Relaxed structures from a DFT study of a free-standing (001) film of 3 cation layers cut from anatase (I41/amd) TiO2; bare

They can include metastable forms, forms that only their symmetry keeps from distorting, and reference structures, such as a clean host or a free molecule. Many lattices were held, and may come from another functional. Learned potentials proposed many of the starting structures, and made any amorphous part.

A film (6 O and 3 Ti atoms), relaxed in r2SCAN+rVV10:
9
Lattice="3.7747 0 0 0 3.7747 0 0 0 19.8" pbc="T T F"
O 3.753 2.083 7.013
Ti 3.753 3.734 7.57
O 1.865 0.186 7.941
O 3.761 3.671 9.49
Ti 1.848 0.009 9.901
O 1.967 1.873 10.31
O 1.672 3.768 11.86
Ti 1.903 1.88 12.23
O 3.553 1.88 12.787
